Relaxed structures: Fm-3m LaS(100) on Pm-3m RuAl(110)

3 cells of LaS(100) on 4 of RuAl(110), with [001] along [001]; the film is strained by +1.6% and −4.2% in the plane and +0.6% along its normal. The learned potential PET-MAD placed the film on the substrate, for up to three pairs of terminations. DFT then relaxed up to 6 Å on each side of the interface, with the rest of the substrate held and the rest of the film rigid, and the same atoms of each slab alone.

The interface (24 Al, 12 La, 24 Ru and 12 S atoms), relaxed in r2SCAN+rVV10:
72
Lattice="-5.9573 0 0 -2.9786 -8.4249 0 0 0 35.84" pbc="T T F"
Ru -5.954 -6.322 6.77
Ru -2.975 -6.322 6.77
Al -7.444 -4.215 6.804
Al -4.465 -4.215 6.804
Ru -5.954 -2.109 6.77
Ru -2.975 -2.109 6.77
Al -4.465 -0.003 6.804
Al -1.486 -0.003 6.804
Al -7.445 -6.323 8.842
Al -4.466 -6.323 8.842
Al -4.466 -2.11 8.842
Al -1.487 -2.11 8.842
Ru -5.955 -4.217 8.876
Ru -2.977 -4.217 8.876
Ru -5.955 -0.004 8.876
Ru -2.977 -0.004 8.876
Ru -5.956 -6.32 10.946
Ru -2.977 -6.32 10.946
Ru -5.956 -2.108 10.946
Ru -2.977 -2.108 10.946
Al -7.445 -4.214 10.961
Al -4.467 -4.214 10.961
Al -4.467 -0.002 10.961
Al -1.488 -0.002 10.961
Ru -5.955 -8.422 13.049
Ru -5.957 -4.22 13.049
Al -4.467 -2.108 13.022
Al -1.488 -2.108 13.021
Ru -2.979 -8.419 13.069
Al -7.445 -6.322 13.058
Al -4.468 -6.32 13.058
Ru -2.976 -4.223 13.069
Ru -5.958 -2.098 15.095
Ru -2.977 -2.119 15.094
Al -7.395 -8.421 15.173
Al -4.519 -8.419 15.175
Ru -5.956 -6.321 15.168
Ru -2.978 -6.321 15.171
Al -7.394 -4.223 15.174
Al -4.518 -4.221 15.173
Al -4.467 -2.109 17.067
Al -1.49 -2.109 17.071
Al -7.424 -6.322 17.188
Al -4.49 -6.319 17.19
Ru -2.976 -4.168 17.229
Ru -5.958 -0.05 17.229
Ru -5.955 -4.206 17.532
Ru -2.981 -0.009 17.531
La -2.986 -3.622 19.663
La -5.959 -0.616 19.667
La -5.963 -6.331 20.047
S -5.963 -3.507 20.048
S -2.982 -0.73 20.047
S -2.985 -6.331 20.424
S -2.984 -3.519 22.94
S -5.963 -0.721 22.941
S -5.963 -6.332 23.026
La -5.963 -3.52 23.018
La -2.985 -0.719 23.019
La -2.985 -6.332 23.177
La -5.962 -6.332 25.993
S -2.988 -6.332 25.985
S -5.967 -3.523 25.985
La -2.984 -3.524 25.993
La -5.962 -0.716 25.993
S -2.988 -0.715 25.985
La -2.989 -6.331 28.805
La -5.967 -3.522 28.805
La -2.989 -0.714 28.805
S -5.967 -6.33 29.068
S -2.988 -3.522 29.068
S -5.967 -0.714 29.068

The strained slab of Fm-3m LaS(100) alone (12 La and 12 S atoms), relaxed in r2SCAN+rVV10:
24
Lattice="-5.9573 0 0 -2.9786 -8.4249 0 0 0 22.4" pbc="T T F"
S -2.99 -6.336 6.656
S -5.968 -3.528 6.656
S -2.99 -0.719 6.656
La -5.968 -6.336 6.916
La -2.99 -3.528 6.916
La -5.968 -0.719 6.916
La -2.99 -6.337 9.689
La -5.967 -3.529 9.689
La -2.99 -0.72 9.689
S -5.967 -6.337 9.752
S -2.987 -3.529 9.752
S -5.967 -0.72 9.752
La -5.964 -6.339 12.665
S -2.99 -6.338 12.658
S -5.968 -3.53 12.658
La -2.985 -3.531 12.665
La -5.964 -0.722 12.665
S -2.99 -0.722 12.658
La -2.99 -6.337 15.478
La -5.969 -3.529 15.478
La -2.99 -0.721 15.478
S -5.968 -6.337 15.741
S -2.99 -3.528 15.741
S -5.968 -0.72 15.741
